Relaxed structures from a DFT study of an adlayer of atomic Si on Si-terminated Mo5Si3(110)

They can include metastable forms and reference structures, such as a clean host or a free molecule. Learned potentials proposed many of the starting structures, and made any amorphous part.

A slab (Mo30Si34), relaxed in rev-vdW-DF2 with the first 21 atoms held:
64
Lattice="10.0396 0 0 -0.743 10.012 0 0 0 22.5" pbc="T T F"
Si 9.141 0.834 6
Si 7.344 2.503 6
Si 5.547 4.172 6
Si 3.75 5.84 6
Si 1.953 7.509 6
Si 0.156 9.178 6
Mo 6.842 0.161 7.01
Mo 1.4 1.508 7.01
Mo 3.248 3.498 7.01
Mo 7.846 4.845 7.01
Mo -0.346 6.835 7.01
Mo 4.251 8.183 7.01
Si 4.121 0.834 7.129
Si 0.527 4.172 7.129
Si 6.973 7.509 7.129
Mo 8.93 2.409 8.058
Mo 5.758 2.597 8.058
Mo 5.335 5.746 8.058
Mo 2.164 5.935 8.058
Mo 1.741 9.083 8.058
Mo 8.61 9.272 8.058
Mo 5.009 0.014 9.446
Si 0.77 0.835 9.388
Si 7.458 0.841 9.401
Mo 3.218 1.671 9.429
Mo 1.411 3.343 9.427
Si 3.868 4.17 9.414
Si 7.223 4.164 9.393
Mo -0.359 5.002 9.421
Mo 7.867 6.675 9.384
Si 0.283 7.521 9.366
Si 3.639 7.508 9.397
Mo 6.08 8.328 9.409
Mo 8.896 2.381 10.816
Mo 5.738 2.619 10.782
Mo 5.339 5.718 10.779
Mo 2.21 5.945 10.773
Mo 1.731 9.068 10.774
Mo 8.624 9.305 10.768
Si 4.105 0.87 11.719
Si 0.569 4.261 11.731
Mo -0.368 6.903 11.727
Si 7.015 7.474 11.671
Mo 6.865 0.051 11.822
Mo 1.422 1.505 11.801
Mo 7.9 4.848 11.794
Mo 4.252 8.172 11.843
Mo 3.224 3.526 11.889
Si 7.136 2.357 12.818
Si 1.903 7.461 12.796
Si 9.12 0.809 12.913
Si 5.568 4.188 12.876
Si 3.782 5.831 12.859
Si 0.171 9.262 12.879
Si 9.368 3.195 13.587
Si 8.165 6.566 13.794
Si 2.912 1.432 13.858
Si 6.273 8.202 13.878
Si 4.161 9.921 13.912
Si 1.775 3.45 14.02
Si 7.375 4.379 14.525
Si 0.247 7.582 14.547
Si 7.201 0.516 14.608
Si 4.068 7.551 14.617

A slab (Mo30Si34), relaxed in rev-vdW-DF2 with the first 21 atoms held:
64
Lattice="10.0396 0 0 -0.743 10.012 0 0 0 22.5" pbc="T T F"
Si 9.141 0.834 6
Si 7.344 2.503 6
Si 5.547 4.172 6
Si 3.75 5.84 6
Si 1.953 7.509 6
Si 0.156 9.178 6
Mo 6.842 0.161 7.01
Mo 1.4 1.508 7.01
Mo 3.248 3.498 7.01
Mo 7.846 4.845 7.01
Mo -0.346 6.835 7.01
Mo 4.251 8.183 7.01
Si 4.121 0.834 7.129
Si 0.527 4.172 7.129
Si 6.973 7.509 7.129
Mo 8.93 2.409 8.058
Mo 5.758 2.597 8.058
Mo 5.335 5.746 8.058
Mo 2.164 5.935 8.058
Mo 1.741 9.083 8.058
Mo 8.61 9.272 8.058
Mo 5.002 0.008 9.424
Si 0.791 0.826 9.396
Si 7.458 0.83 9.398
Mo 3.227 1.667 9.392
Mo 1.418 3.348 9.421
Si 3.883 4.186 9.376
Si 7.216 4.184 9.404
Mo -0.362 5.004 9.423
Mo 7.861 6.67 9.414
Si 0.29 7.516 9.377
Si 3.628 7.51 9.413
Mo 6.078 8.332 9.434
Mo 8.897 2.401 10.773
Mo 5.777 2.619 10.768
Mo 5.328 5.736 10.811
Mo 2.178 5.946 10.783
Mo 1.733 9.07 10.797
Mo 8.617 9.291 10.776
Si 4.091 0.864 11.683
Mo 3.327 3.468 11.747
Si 0.613 4.247 11.73
Mo -0.404 6.902 11.745
Si 6.986 7.511 11.704
Mo 6.754 0.134 11.835
Mo 1.406 1.562 11.812
Mo 7.881 4.855 11.852
Mo 4.229 8.177 11.888
Si 9.06 0.748 12.798
Si 3.695 5.786 12.845
Si 1.886 7.448 12.84
Si 0.164 9.253 12.83
Si 7.281 2.455 12.882
Si 5.633 4.185 12.882
Si 9.583 3.152 13.539
Si 3.039 1.912 13.812
Si 8.049 6.501 13.795
Si 4.828 0.119 13.897
Si 6.189 8.269 13.901
Si 3.947 4.077 14.541
Si 0.125 7.541 14.5
Si 7.092 0.619 14.612
Si 0.745 1.196 14.557
Si 3.908 7.826 14.643

A slab (Mo30Si34), relaxed in rev-vdW-DF2 with the first 21 atoms held:
64
Lattice="10.0396 0 0 -0.743 10.012 0 0 0 22.5" pbc="T T F"
Si 9.141 0.834 6
Si 7.344 2.503 6
Si 5.547 4.172 6
Si 3.75 5.84 6
Si 1.953 7.509 6
Si 0.156 9.178 6
Mo 6.842 0.161 7.01
Mo 1.4 1.508 7.01
Mo 3.248 3.498 7.01
Mo 7.846 4.845 7.01
Mo -0.346 6.835 7.01
Mo 4.251 8.183 7.01
Si 4.121 0.834 7.129
Si 0.527 4.172 7.129
Si 6.973 7.509 7.129
Mo 8.93 2.409 8.058
Mo 5.758 2.597 8.058
Mo 5.335 5.746 8.058
Mo 2.164 5.935 8.058
Mo 1.741 9.083 8.058
Mo 8.61 9.272 8.058
Mo 5.012 0.018 9.439
Si 0.787 0.833 9.377
Si 7.457 0.838 9.402
Mo 3.234 1.676 9.418
Mo 1.419 3.345 9.426
Si 3.874 4.173 9.41
Si 7.204 4.185 9.394
Mo 7.864 6.68 9.379
Si 0.29 7.503 9.361
Si 3.624 7.496 9.409
Mo 6.065 8.322 9.405
Mo -0.364 4.989 9.453
Mo 1.752 9.051 10.744
Mo 8.617 9.288 10.73
Mo 8.891 2.429 10.781
Mo 5.766 2.611 10.789
Mo 5.327 5.727 10.787
Mo 2.185 5.894 10.807
Si 4.086 0.846 11.712
Mo -0.393 6.884 11.712
Si 6.973 7.519 11.659
Mo 6.843 0.094 11.84
Mo 1.387 1.506 11.764
Si 0.579 4.183 11.796
Mo 7.854 4.939 11.793
Mo 3.279 3.487 11.88
Mo 4.23 8.171 11.851
Si 9.136 0.778 12.773
Si 1.883 7.443 12.787
Si 0.189 9.222 12.758
Si 7.229 2.371 12.866
Si 5.57 4.189 12.876
Si 3.752 5.822 12.88
Si 9.2 3.513 13.726
Si 2.893 1.871 13.821
Si 8.094 6.75 13.791
Si 6.196 8.366 13.863
Si 4.635 0.035 13.961
Si 0.515 1.593 14.487
Si 0.229 7.677 14.542
Si 6.868 0.65 14.647
Si 7.255 4.673 14.568
Si 4.01 7.651 14.578

A slab (Mo30Si34), relaxed in rev-vdW-DF2 with the first 21 atoms held:
64
Lattice="10.0396 0 0 -0.743 10.012 0 0 0 22.5" pbc="T T F"
Si 9.141 0.834 6
Si 7.344 2.503 6
Si 5.547 4.172 6
Si 3.75 5.84 6
Si 1.953 7.509 6
Si 0.156 9.178 6
Mo 6.842 0.161 7.01
Mo 1.4 1.508 7.01
Mo 3.248 3.498 7.01
Mo 7.846 4.845 7.01
Mo -0.346 6.835 7.01
Mo 4.251 8.183 7.01
Si 4.121 0.834 7.129
Si 0.527 4.172 7.129
Si 6.973 7.509 7.129
Mo 8.93 2.409 8.058
Mo 5.758 2.597 8.058
Mo 5.335 5.746 8.058
Mo 2.164 5.935 8.058
Mo 1.741 9.083 8.058
Mo 8.61 9.272 8.058
Si 0.78 0.83 9.367
Si 7.458 0.846 9.404
Mo 3.227 1.674 9.414
Mo 1.418 3.344 9.421
Si 3.875 4.176 9.407
Si 7.217 4.163 9.396
Mo -0.364 4.997 9.417
Mo 7.866 6.679 9.391
Si 0.283 7.513 9.367
Si 3.643 7.5 9.396
Mo 6.082 8.334 9.406
Mo 5.006 0.013 9.46
Mo 8.908 2.388 10.826
Mo 5.722 2.614 10.795
Mo 5.346 5.723 10.784
Mo 2.196 5.945 10.777
Mo 1.735 9.08 10.755
Mo 8.627 9.323 10.759
Si 0.551 4.271 11.721
Mo -0.359 6.91 11.739
Si 7.025 7.491 11.669
Mo 6.852 0.07 11.826
Si 4.085 0.89 11.75
Mo 1.434 1.546 11.753
Mo 7.888 4.843 11.789
Mo 4.271 8.153 11.828
Mo 3.212 3.544 11.862
Si 7.149 2.383 12.817
Si 1.918 7.481 12.791
Si 9.107 0.803 12.918
Si 5.555 4.187 12.882
Si 3.78 5.834 12.855
Si 0.169 9.272 12.885
Si 9.443 3.163 13.617
Si 8.159 6.545 13.787
Si 6.289 8.195 13.881
Si 4.121 9.865 13.884
Si 2.582 0.866 13.97
Si 1.842 3.1 13.969
Si 7.388 4.338 14.518
Si 0.246 7.555 14.543
Si 7.157 0.524 14.602
Si 4.102 7.522 14.614

A slab (Mo30Si36), relaxed in rev-vdW-DF2 with the first 21 atoms held:
66
Lattice="10.0396 0 0 -0.743 10.012 0 0 0 22.5" pbc="T T F"
Si 9.141 0.834 6
Si 7.344 2.503 6
Si 5.547 4.172 6
Si 3.75 5.84 6
Si 1.953 7.509 6
Si 0.156 9.178 6
Mo 6.842 0.161 7.01
Mo 1.4 1.508 7.01
Mo 3.248 3.498 7.01
Mo 7.846 4.845 7.01
Mo -0.346 6.835 7.01
Mo 4.251 8.183 7.01
Si 4.121 0.834 7.129
Si 0.527 4.172 7.129
Si 6.973 7.509 7.129
Mo 8.93 2.409 8.058
Mo 5.758 2.597 8.058
Mo 5.335 5.746 8.058
Mo 2.164 5.935 8.058
Mo 1.741 9.083 8.058
Mo 8.61 9.272 8.058
Si 0.786 0.847 9.413
Si 7.465 0.831 9.383
Mo 3.219 1.657 9.423
Mo 1.414 3.334 9.423
Si 3.871 4.169 9.383
Si 7.231 4.185 9.413
Mo 9.665 4.994 9.423
Mo 7.859 6.671 9.423
Si 0.276 7.506 9.383
Si 3.637 7.522 9.413
Mo 6.07 8.332 9.423
Mo 4.264 10.009 9.423
Mo 5.776 2.617 10.729
Mo 2.182 5.954 10.729
Mo 8.627 9.292 10.729
Mo 8.911 2.39 10.76
Mo 5.317 5.727 10.76
Mo 1.722 9.064 10.76
Si 4.093 0.805 11.71
Si 0.499 4.143 11.71
Si 6.944 7.48 11.71
Mo 6.793 0.108 11.821
Mo 3.198 3.445 11.822
Mo -0.396 6.783 11.821
Mo 1.383 1.49 11.92
Mo 7.828 4.828 11.92
Mo 4.234 8.165 11.92
Si 9.045 0.733 12.819
Si 7.248 2.401 12.819
Si 5.451 4.07 12.819
Si 3.654 5.739 12.819
Si 1.857 7.407 12.819
Si 0.06 9.075 12.819
Si 5.25 0.257 13.877
Si 3.461 1.918 13.877
Si 1.656 3.594 13.877
Si -0.133 5.256 13.877
Si 8.102 6.933 13.877
Si 6.313 8.594 13.877
Si 1.861 0.264 14.553
Si 0.125 1.877 14.553
Si 8.307 3.601 14.553
Si 6.571 5.215 14.553
Si 4.713 6.939 14.553
Si 2.976 8.552 14.553

A slab (Mo30Si36), relaxed in rev-vdW-DF2 with the first 21 atoms held:
66
Lattice="10.0396 0 0 -0.743 10.012 0 0 0 22.5" pbc="T T F"
Si 9.141 0.834 6
Si 7.344 2.503 6
Si 5.547 4.172 6
Si 3.75 5.84 6
Si 1.953 7.509 6
Si 0.156 9.178 6
Mo 6.842 0.161 7.01
Mo 1.4 1.508 7.01
Mo 3.248 3.498 7.01
Mo 7.846 4.845 7.01
Mo -0.346 6.835 7.01
Mo 4.251 8.183 7.01
Si 4.121 0.834 7.129
Si 0.527 4.172 7.129
Si 6.973 7.509 7.129
Mo 8.93 2.409 8.058
Mo 5.758 2.597 8.058
Mo 5.335 5.746 8.058
Mo 2.164 5.935 8.058
Mo 1.741 9.083 8.058
Mo 8.61 9.272 8.058
Si 7.444 0.83 9.43
Si 0.789 0.869 9.404
Mo 3.244 1.679 9.42
Mo 1.424 3.357 9.411
Si 3.883 4.184 9.361
Si 7.222 4.159 9.404
Mo 9.666 5.005 9.419
Mo 7.861 6.681 9.441
Si 0.26 7.49 9.417
Si 3.641 7.5 9.386
Mo 6.075 8.344 9.416
Mo 5.018 0.013 9.458
Mo 5.336 5.717 10.747
Mo 1.736 9.073 10.703
Mo 8.599 9.323 10.715
Mo 8.893 2.393 10.768
Mo 5.783 2.577 10.78
Mo 2.176 5.978 10.753
Mo 3.234 3.571 11.732
Si 0.543 4.192 11.701
Si 6.995 7.544 11.721
Si 4.094 0.929 11.775
Mo 4.287 8.229 11.833
Mo 1.488 1.546 11.884
Mo 7.845 4.865 11.881
Mo 6.867 0.156 12.022
Mo -0.302 6.784 11.963
Si 0.108 9.142 12.694
Si 9.218 0.938 12.819
Si 7.355 2.593 12.847
Si 5.517 4.155 12.816
Si 3.79 5.933 12.795
Si 2.04 7.608 12.813
Si 1.695 3.425 13.788
Si 9.617 4.82 13.888
Si 7.522 6.348 13.886
Si 5.703 7.998 13.911
Si 4.105 9.86 13.897
Si 2.467 0.196 14.024
Si 9.083 8.002 14.52
Si 7.24 9.673 14.524
Si 3.846 4.37 14.551
Si 6.434 1.428 14.716
Si 0.661 1.561 14.71
Si 0.928 6.596 14.652

A slab (Mo30Si36), relaxed in rev-vdW-DF2 with the first 21 atoms held:
66
Lattice="10.0396 0 0 -0.743 10.012 0 0 0 22.5" pbc="T T F"
Si 9.141 0.834 6
Si 7.344 2.503 6
Si 5.547 4.172 6
Si 3.75 5.84 6
Si 1.953 7.509 6
Si 0.156 9.178 6
Mo 6.842 0.161 7.01
Mo 1.4 1.508 7.01
Mo 3.248 3.498 7.01
Mo 7.846 4.845 7.01
Mo -0.346 6.835 7.01
Mo 4.251 8.183 7.01
Si 4.121 0.834 7.129
Si 0.527 4.172 7.129
Si 6.973 7.509 7.129
Mo 8.93 2.409 8.058
Mo 5.758 2.597 8.058
Mo 5.335 5.746 8.058
Mo 2.164 5.935 8.058
Mo 1.741 9.083 8.058
Mo 8.61 9.272 8.058
Si 7.449 0.827 9.424
Si 0.8 0.862 9.394
Mo 3.245 1.679 9.414
Mo 1.434 3.361 9.414
Si 3.885 4.184 9.362
Si 7.212 4.168 9.393
Mo 7.87 6.686 9.408
Si 0.274 7.49 9.424
Si 3.623 7.502 9.393
Mo 6.085 8.343 9.408
Mo 5.026 0.002 9.454
Mo -0.37 5.012 9.454
Mo 8.924 2.402 10.726
Mo 1.735 9.078 10.726
Mo 8.64 9.304 10.709
Mo 5.769 2.589 10.775
Mo 5.319 5.729 10.753
Mo 2.154 5.946 10.774
Si 7.003 7.544 11.694
Si 4.118 0.88 11.752
Mo 3.282 3.533 11.756
Si 0.574 4.172 11.752
Mo 7.818 4.924 11.835
Mo 4.331 8.162 11.835
Mo 1.493 1.609 11.87
Mo 6.864 0.18 11.985
Mo -0.329 6.858 11.984
Si 9.222 0.894 12.787
Si 7.387 2.619 12.794
Si 5.569 4.177 12.817
Si 3.752 5.862 12.816
Si 2.064 7.561 12.795
Si 0.208 9.263 12.786
Si 9.502 4.901 13.862
Si 7.552 6.325 13.922
Si 5.747 8.004 13.923
Si 4.182 9.838 13.864
Si 2.433 2.62 14.124
Si 2.641 0.329 14.159
Si 0.133 2.661 14.155
Si 9.123 7.999 14.511
Si 7.301 9.693 14.513
Si 4.056 4.368 14.636
Si 6.472 1.45 14.667
Si 0.966 6.564 14.668

A slab (Mo30Si38), relaxed in rev-vdW-DF2 with the first 21 atoms held:
68
Lattice="10.0396 0 0 -0.743 10.012 0 0 0 22.5" pbc="T T F"
Si 9.141 0.834 6
Si 7.344 2.503 6
Si 5.547 4.172 6
Si 3.75 5.84 6
Si 1.953 7.509 6
Si 0.156 9.178 6
Mo 6.842 0.161 7.01
Mo 1.4 1.508 7.01
Mo 3.248 3.498 7.01
Mo 7.846 4.845 7.01
Mo -0.346 6.835 7.01
Mo 4.251 8.183 7.01
Si 4.121 0.834 7.129
Si 0.527 4.172 7.129
Si 6.973 7.509 7.129
Mo 8.93 2.409 8.058
Mo 5.758 2.597 8.058
Mo 5.335 5.746 8.058
Mo 2.164 5.935 8.058
Mo 1.741 9.083 8.058
Mo 8.61 9.272 8.058
Si 0.787 0.838 9.399
Si 7.466 0.821 9.408
Si 3.871 4.159 9.4
Si 7.212 4.177 9.359
Mo -0.357 4.993 9.438
Mo 7.867 6.679 9.369
Si 0.274 7.518 9.359
Si 3.64 7.512 9.408
Mo 6.082 8.336 9.396
Mo 5.009 0.01 9.475
Mo 3.232 1.66 9.452
Mo 1.421 3.341 9.454
Mo 8.958 2.407 10.745
Mo 5.771 2.6 10.739
Mo 2.169 5.907 10.744
Mo 1.741 9.071 10.739
Mo 5.281 5.757 10.76
Mo 8.595 9.326 10.76
Si 6.975 7.507 11.626
Mo 7.861 4.859 11.708
Mo -0.358 6.82 11.708
Si 4.147 0.81 11.826
Si 0.546 4.154 11.837
Mo 6.833 0.149 11.889
Mo 1.477 1.466 11.898
Mo 3.296 3.426 11.899
Mo 4.264 8.193 11.887
Si 9.193 0.938 12.828
Si 7.368 2.537 12.757
Si 5.587 4.298 12.799
Si 3.65 5.781 12.828
Si 1.921 7.482 12.756
Si 0.033 9.13 12.798
Si 8.098 6.464 13.697
Si 6.318 8.119 13.874
Si 2.073 2.736 14.118
Si 5.828 0.872 14.226
Si 3.465 9.131 14.231
Si 0.329 4.357 14.292
Si 2.149 0.371 14.377
Si 4.436 2.837 14.377
Si 7.929 4.15 14.414
Si 0.354 6.806 14.415
Si 8.109 0.037 14.765
Si 4.472 6.926 14.763
Si 5.663 4.698 15.266
Si -0.361 9.024 15.264

A slab (Mo30Si38), relaxed in rev-vdW-DF2 with the first 21 atoms held:
68
Lattice="10.0396 0 0 -0.743 10.012 0 0 0 22.5" pbc="T T F"
Si 9.141 0.834 6
Si 7.344 2.503 6
Si 5.547 4.172 6
Si 3.75 5.84 6
Si 1.953 7.509 6
Si 0.156 9.178 6
Mo 6.842 0.161 7.01
Mo 1.4 1.508 7.01
Mo 3.248 3.498 7.01
Mo 7.846 4.845 7.01
Mo -0.346 6.835 7.01
Mo 4.251 8.183 7.01
Si 4.121 0.834 7.129
Si 0.527 4.172 7.129
Si 6.973 7.509 7.129
Mo 8.93 2.409 8.058
Mo 5.758 2.597 8.058
Mo 5.335 5.746 8.058
Mo 2.164 5.935 8.058
Mo 1.741 9.083 8.058
Mo 8.61 9.272 8.058
Mo 5.022 0.018 9.415
Si 0.767 0.829 9.373
Si 7.451 0.832 9.431
Mo 3.227 1.656 9.367
Mo 1.411 3.335 9.445
Si 3.883 4.165 9.371
Si 7.218 4.164 9.386
Mo -0.368 4.993 9.414
Mo 7.858 6.671 9.42
Si 0.257 7.517 9.386
Si 3.626 7.536 9.404
Mo 6.077 8.324 9.479
Mo 2.153 5.928 10.707
Mo 8.592 9.287 10.748
Mo 8.915 2.421 10.779
Mo 5.783 2.608 10.787
Mo 5.335 5.755 10.763
Mo 1.745 9.041 10.761
Si 4.104 0.832 11.645
Mo 1.45 1.504 11.751
Mo 3.267 3.47 11.758
Si 0.518 4.168 11.784
Mo 7.855 4.851 11.806
Mo -0.411 6.836 11.805
Si 6.98 7.46 11.786
Mo 4.195 8.197 11.881
Mo 6.775 0.092 11.95
Si 3.69 5.802 12.729
Si 9.16 0.851 12.766
Si 7.312 2.453 12.831
Si 5.567 4.216 12.794
Si 1.84 7.372 12.79
Si 0.188 9.171 12.804
Si 3.072 1.825 13.771
Si 4.801 0.167 13.918
Si 9.139 5.569 13.997
Si 6.606 8.514 14.007
Si 0.763 3.908 14.247
Si 0.724 1.476 14.393
Si 3.127 4.111 14.367
Si 8.868 7.843 14.397
Si 7.33 4.123 14.539
Si 4.78 7.108 14.522
Si 2.76 8.369 14.706
Si 6.925 0.737 14.766
Si 0.526 9.274 15.319
Si 5.171 4.905 15.375

A slab (Mo30Si38), relaxed in rev-vdW-DF2 with the first 21 atoms held:
68
Lattice="10.0396 0 0 -0.743 10.012 0 0 0 22.5" pbc="T T F"
Si 9.141 0.834 6
Si 7.344 2.503 6
Si 5.547 4.172 6
Si 3.75 5.84 6
Si 1.953 7.509 6
Si 0.156 9.178 6
Mo 6.842 0.161 7.01
Mo 1.4 1.508 7.01
Mo 3.248 3.498 7.01
Mo 7.846 4.845 7.01
Mo -0.346 6.835 7.01
Mo 4.251 8.183 7.01
Si 4.121 0.834 7.129
Si 0.527 4.172 7.129
Si 6.973 7.509 7.129
Mo 8.93 2.409 8.058
Mo 5.758 2.597 8.058
Mo 5.335 5.746 8.058
Mo 2.164 5.935 8.058
Mo 1.741 9.083 8.058
Mo 8.61 9.272 8.058
Mo 5.017 -0.001 9.414
Si 0.781 0.848 9.417
Si 7.468 0.833 9.377
Mo 3.221 1.656 9.432
Mo 1.42 3.336 9.419
Si 3.856 4.165 9.393
Si 7.235 4.177 9.417
Mo -0.371 4.998 9.419
Mo 7.861 6.67 9.431
Si 0.276 7.489 9.393
Si 3.642 7.525 9.422
Mo 6.075 8.338 9.414
Mo 5.319 5.724 10.733
Mo 1.724 9.062 10.734
Mo 8.908 2.382 10.757
Mo 5.77 2.612 10.751
Mo 2.185 5.954 10.756
Mo 8.626 9.281 10.752
Si 4.11 0.786 11.69
Si 0.509 4.149 11.676
Si 6.928 7.491 11.69
Mo 6.81 0.122 11.804
Mo 1.371 1.524 11.921
Mo 3.209 3.431 11.854
Mo 7.868 4.814 11.922
Mo -0.406 6.788 11.855
Mo 4.262 8.191 11.963
Si 9.045 0.741 12.816
Si 7.261 2.397 12.816
Si 5.515 4.137 12.754
Si 3.7 5.775 12.764
Si 1.894 7.452 12.764
Si 0.126 9.14 12.754
Si 5.271 0.226 13.89
Si 3.461 1.764 13.88
Si 1.453 3.429 13.877
Si -0.278 5.036 13.877
Si 7.951 6.917 13.88
Si 6.284 8.608 13.891
Si 1.851 0.171 14.635
Si 6.482 5.193 14.635
Si 4.712 6.937 14.587
Si 2.978 8.546 14.587
Si 0.007 1.715 14.701
Si 8.158 3.468 14.701
Si 3.644 4.025 14.702
Si 0.153 7.266 14.702

A slab (Mo30Si38), relaxed in rev-vdW-DF2 with the first 21 atoms held:
68
Lattice="10.0396 0 0 -0.743 10.012 0 0 0 22.5" pbc="T T F"
Si 9.141 0.834 6
Si 7.344 2.503 6
Si 5.547 4.172 6
Si 3.75 5.84 6
Si 1.953 7.509 6
Si 0.156 9.178 6
Mo 6.842 0.161 7.01
Mo 1.4 1.508 7.01
Mo 3.248 3.498 7.01
Mo 7.846 4.845 7.01
Mo -0.346 6.835 7.01
Mo 4.251 8.183 7.01
Si 4.121 0.834 7.129
Si 0.527 4.172 7.129
Si 6.973 7.509 7.129
Mo 8.93 2.409 8.058
Mo 5.758 2.597 8.058
Mo 5.335 5.746 8.058
Mo 2.164 5.935 8.058
Mo 1.741 9.083 8.058
Mo 8.61 9.272 8.058
Si 0.285 7.52 9.342
Mo 5.011 0.004 9.428
Si 0.778 0.849 9.404
Si 7.44 0.838 9.425
Mo 3.218 1.655 9.395
Si 3.889 4.152 9.388
Si 7.215 4.158 9.396
Mo -0.371 4.997 9.401
Mo 7.872 6.682 9.392
Si 3.645 7.516 9.415
Mo 6.083 8.335 9.439
Mo 1.42 3.354 9.471
Mo 2.162 5.929 10.737
Mo 1.745 9.069 10.742
Mo 8.594 9.303 10.745
Mo 8.912 2.406 10.775
Mo 5.762 2.601 10.798
Mo 5.323 5.735 10.758
Si 4.116 0.832 11.673
Mo -0.339 6.877 11.687
Si 6.967 7.462 11.696
Mo 3.26 3.438 11.804
Si 0.482 4.2 11.761
Mo 7.866 4.894 11.787
Mo 6.828 0.084 11.945
Mo 1.436 1.47 11.852
Mo 4.19 8.197 11.911
Si 3.683 5.761 12.749
Si 9.122 0.84 12.795
Si 1.857 7.41 12.803
Si 0.084 9.095 12.781
Si 7.356 2.562 12.859
Si 5.61 4.224 12.86
Si 3.165 1.723 13.846
Si 8.415 6.86 13.798
Si 4.913 0.094 13.887
Si 6.47 8.198 13.996
Si 0.834 3.767 14.103
Si 8.624 4.618 14.228
Si 3.174 3.989 14.449
Si 7.114 0.458 14.587
Si 1.568 0.163 14.702
Si 4.715 6.793 14.653
Si 2.864 8.306 14.714
Si 9.797 1.778 14.869
Si 7.499 2.781 15.344
Si 5.386 4.511 15.272

A slab (Mo30Si40), relaxed in rev-vdW-DF2 with the first 21 atoms held:
70
Lattice="10.0396 0 0 -0.743 10.012 0 0 0 22.5" pbc="T T F"
Si 9.141 0.834 6
Si 7.344 2.503 6
Si 5.547 4.172 6
Si 3.75 5.84 6
Si 1.953 7.509 6
Si 0.156 9.178 6
Mo 6.842 0.161 7.01
Mo 1.4 1.508 7.01
Mo 3.248 3.498 7.01
Mo 7.846 4.845 7.01
Mo -0.346 6.835 7.01
Mo 4.251 8.183 7.01
Si 4.121 0.834 7.129
Si 0.527 4.172 7.129
Si 6.973 7.509 7.129
Mo 8.93 2.409 8.058
Mo 5.758 2.597 8.058
Mo 5.335 5.746 8.058
Mo 2.164 5.935 8.058
Mo 1.741 9.083 8.058
Mo 8.61 9.272 8.058
Si 7.195 4.179 9.333
Mo 4.998 0.009 9.436
Si 0.771 0.837 9.39
Si 7.465 0.843 9.407
Mo 3.218 1.663 9.416
Mo 1.416 3.344 9.429
Si 3.87 4.167 9.398
Mo 7.855 6.684 9.42
Si 0.267 7.492 9.394
Si 3.631 7.513 9.413
Mo 6.075 8.359 9.42
Mo -0.359 4.986 9.453
Mo 5.79 2.615 10.737
Mo 2.151 5.914 10.743
Mo 1.723 9.045 10.737
Mo 8.98 2.418 10.782
Mo 5.278 5.771 10.766
Mo 8.577 9.3 10.765
Si 4.109 0.833 11.728
Mo 7.834 4.862 11.656
Si 6.926 7.555 11.718
Mo 1.486 1.468 11.831
Mo 3.313 3.435 11.844
Si 0.548 4.153 11.83
Mo -0.45 6.859 11.807
Mo 6.803 0.235 11.87
Mo 4.29 8.169 11.886
Si 0.108 9.158 12.717
Si 9.143 0.883 12.84
Si 7.4 2.573 12.78
Si 5.613 4.26 12.821
Si 1.944 7.446 12.81
Si 3.669 5.763 12.89
Si 7.825 6.295 13.727
Si 5.209 0.508 13.982
Si 2.034 2.796 14.021
Si 5.871 7.742 13.963
Si 4.357 2.695 14.335
Si 0.308 4.406 14.263
Si 1.656 0.493 14.526
Si 6.649 9.849 14.505
Si 9.395 7.796 14.551
Si 2.866 8.888 14.619
Si 8.279 3.237 14.884
Si 1.307 6.495 14.937
Si 4.518 6.181 15.124
Si 9.285 1.044 15.289
Si 5.902 4.221 15.254
Si 2.943 7.353 16.487

A slab (Mo30Si40), relaxed in rev-vdW-DF2 with the first 21 atoms held:
70
Lattice="10.0396 0 0 -0.743 10.012 0 0 0 22.5" pbc="T T F"
Si 9.141 0.834 6
Si 7.344 2.503 6
Si 5.547 4.172 6
Si 3.75 5.84 6
Si 1.953 7.509 6
Si 0.156 9.178 6
Mo 6.842 0.161 7.01
Mo 1.4 1.508 7.01
Mo 3.248 3.498 7.01
Mo 7.846 4.845 7.01
Mo -0.346 6.835 7.01
Mo 4.251 8.183 7.01
Si 4.121 0.834 7.129
Si 0.527 4.172 7.129
Si 6.973 7.509 7.129
Mo 8.93 2.409 8.058
Mo 5.758 2.597 8.058
Mo 5.335 5.746 8.058
Mo 2.164 5.935 8.058
Mo 1.741 9.083 8.058
Mo 8.61 9.272 8.058
Mo 5.016 0.022 9.427
Si 7.478 0.84 9.392
Si 0.779 0.851 9.404
Mo 3.219 1.659 9.43
Mo 1.41 3.353 9.414
Si 3.884 4.176 9.367
Si 7.218 4.16 9.388
Mo 9.658 4.999 9.394
Mo 7.852 6.694 9.425
Si 0.26 7.505 9.401
Si 3.644 7.526 9.377
Mo 6.088 8.347 9.402
Mo 2.186 5.986 10.71
Mo 1.706 9.084 10.741
Mo 8.929 2.396 10.806
Mo 5.764 2.583 10.784
Mo 5.338 5.733 10.759
Mo 8.626 9.319 10.753
Si 4.089 0.853 11.749
Si 0.479 4.248 11.674
Si 6.928 7.545 11.727
Mo 6.863 0.171 11.802
Mo 3.269 3.509 11.755
Mo 7.822 4.797 11.787
Mo 4.24 8.206 11.798
Mo 1.329 1.545 11.873
Mo -0.389 6.831 11.859
Si 7.325 2.47 12.841
Si 5.567 4.19 12.828
Si 3.726 5.831 12.822
Si 1.955 7.506 12.847
Si 9.165 0.824 12.95
Si 0.181 9.143 12.897
Si 1.686 3.638 13.714
Si 7.905 6.932 13.912
Si 3.658 9.632 13.918
Si 3.638 2.132 13.963
Si 5.49 7.703 14.016
Si 0.247 5.545 14.051
Si 6.591 0.226 14.448
Si 8.167 4.645 14.373
Si 1.41 1.459 14.505
Si 7.995 9.235 14.782
Si 1.539 9.124 14.966
Si 5.081 3.683 15.113
Si 4.205 5.978 15.178
Si 1.912 6.77 15.228
Si 7.242 2.589 15.259
Si 9.325 1.329 15.593
